Relaxed surfaces of ZnCr5Se8 (C2/m)

Miller indices refer to the conventional cell with roughly a = 13.7 Å, b = 3.7 Å, c = 12.8 Å, beta = 119.0°. A slab's termination, or an adsorbate's site, needn't be the most stable one. Unless it was free, the lattice is the bulk crystal's, which may come from another functional.

A (001) slab (5 Cr, 8 Se and 1 Zn atoms, net moment 16 μB), relaxed in r2SCAN with the first 6 atoms held:
14
Lattice="3.6796 0 0 -1.8398 6.8086 0 0 0 23.1866" pbc="T T F"
Se 1.84 6.058 9.896
Cr 1.84 0.934 10.119
Se 0 2.822 10.382
Se 1.84 0.954 12.691
Cr 0 2.778 12.99
Se 1.84 4.452 13.249
Se 0 4.681 7.088
Cr 1.84 6.497 7.499
Se 1.84 1.383 7.562
Cr 1.84 3.75 8.717
Zn 0 0.011 14.6
Se 0 2.391 15.551
Cr 1.84 4.09 15.647
Se 0 5.812 16.165

A (51-2) slab (25 Cr, 40 Se and 5 Zn atoms, net moment 80 μB), relaxed in r2SCAN:
70
Lattice="11.3836 0 0 1.8705 11.2907 0 0 0 23.7684" pbc="T T F"
Se 7.1 1.116 7.129
Se 2.256 1.835 7.219
Se 4.809 4.014 7.241
Se 11.164 4.577 7.221
Se 2.248 6.813 7.179
Se 11.282 9.509 7.312
Cr 2.267 4.351 7.547
Cr 8.831 9.974 7.525
Cr 4.696 1.371 7.647
Cr 6.705 5.693 7.666
Cr 11.163 7.047 7.676
Se 8.567 7.389 7.746
Se 6.362 10.144 7.772
Zn 1.209 0.836 9.032
Zn 10.189 3.688 9.124
Se 7.683 4.031 9.31
Se 10.048 1.193 9.414
Se 5.277 6.868 9.424
Se 2.83 9.696 9.404
Cr 7.46 1.511 9.558
Cr 2.734 7.159 9.578
Cr 7.225 8.618 9.635
Cr 5.083 4.242 9.819
Cr 11.731 9.876 9.757
Se 2.615 4.64 9.962
Se 11.62 7.4 10.048
Se 9.185 10.254 10.044
Se 4.99 1.736 10.05
Se 1.559 1.266 11.507
Se 8.187 6.976 11.515
Se 10.574 4.101 11.554
Se 5.864 9.715 11.583
Cr 8.044 4.481 11.788
Cr 3.284 10.069 11.843
Cr 5.946 0.153 11.884
Cr 10.478 1.528 11.925
Zn 1.189 5.799 11.884
Cr 5.718 7.116 11.98
Se 7.899 1.882 12.185
Se 3.189 7.496 12.215
Se 5.575 4.622 12.254
Se 12.203 10.331 12.261
Se 4.578 1.344 13.724
Se 2.142 4.198 13.72
Se 8.772 9.861 13.718
Se 11.147 6.957 13.807
Cr 8.68 7.356 13.95
Cr 2.032 1.722 14.012
Cr 6.537 2.98 14.133
Cr 11.028 4.438 14.19
Cr 6.302 10.087 14.211
Se 8.485 4.73 14.344
Se 10.932 1.902 14.364
Se 3.715 10.404 14.354
Se 6.079 7.567 14.459
Zn 3.574 7.909 14.644
Zn 12.553 10.762 14.736
Se 7.4 1.453 15.996
Se 5.196 4.209 16.022
Cr 2.6 4.551 16.093
Cr 7.058 5.905 16.103
Cr 9.067 10.227 16.121
Cr 4.931 1.623 16.243
Cr 11.495 7.247 16.221
Se 2.481 2.089 16.457
Se 2.598 7.021 16.547
Se 8.953 7.584 16.528
Se 11.506 9.763 16.549
Se 11.514 4.784 16.589
Se 6.662 10.482 16.639

A (20-1) slab (10 Cr, 16 Se and 2 Zn atoms, net moment 32 μB), relaxed in r2SCAN with the first 13 atoms held:
28
Lattice="3.6796 0 0 1.8398 11.234 0 0 0 26.4633" pbc="T T F"
Se 3.68 9.505 10.665
Cr 3.68 6.937 10.832
Zn 0 0 11.521
Cr 1.84 4.297 12.211
Se 1.84 1.729 12.377
Se 1.84 6.811 12.526
Se 1.84 10.25 13.937
Se 3.68 4.141 14.111
Cr 3.68 1.536 14.216
Cr 1.84 5.811 14.92
Cr 3.68 10.087 15.624
Se 3.68 7.481 15.728
Se 1.84 1.373 15.902
Se 3.68 10.176 7.122
Se 1.84 3.85 7.241
Cr 1.84 1.377 7.648
Cr 3.68 5.246 8.175
Cr 1.84 9.786 8.794
Se 1.84 7.068 8.879
Se 3.68 1.078 9.183
Se 3.68 4.418 10.555
Se 1.84 4.798 17.262
Se 1.84 9.912 17.377
Cr 1.84 7.451 17.64
Zn 1.84 2.107 18.201
Cr 3.68 4.812 18.877
Se 3.68 7.211 19.3
Se 3.68 2.435 19.646
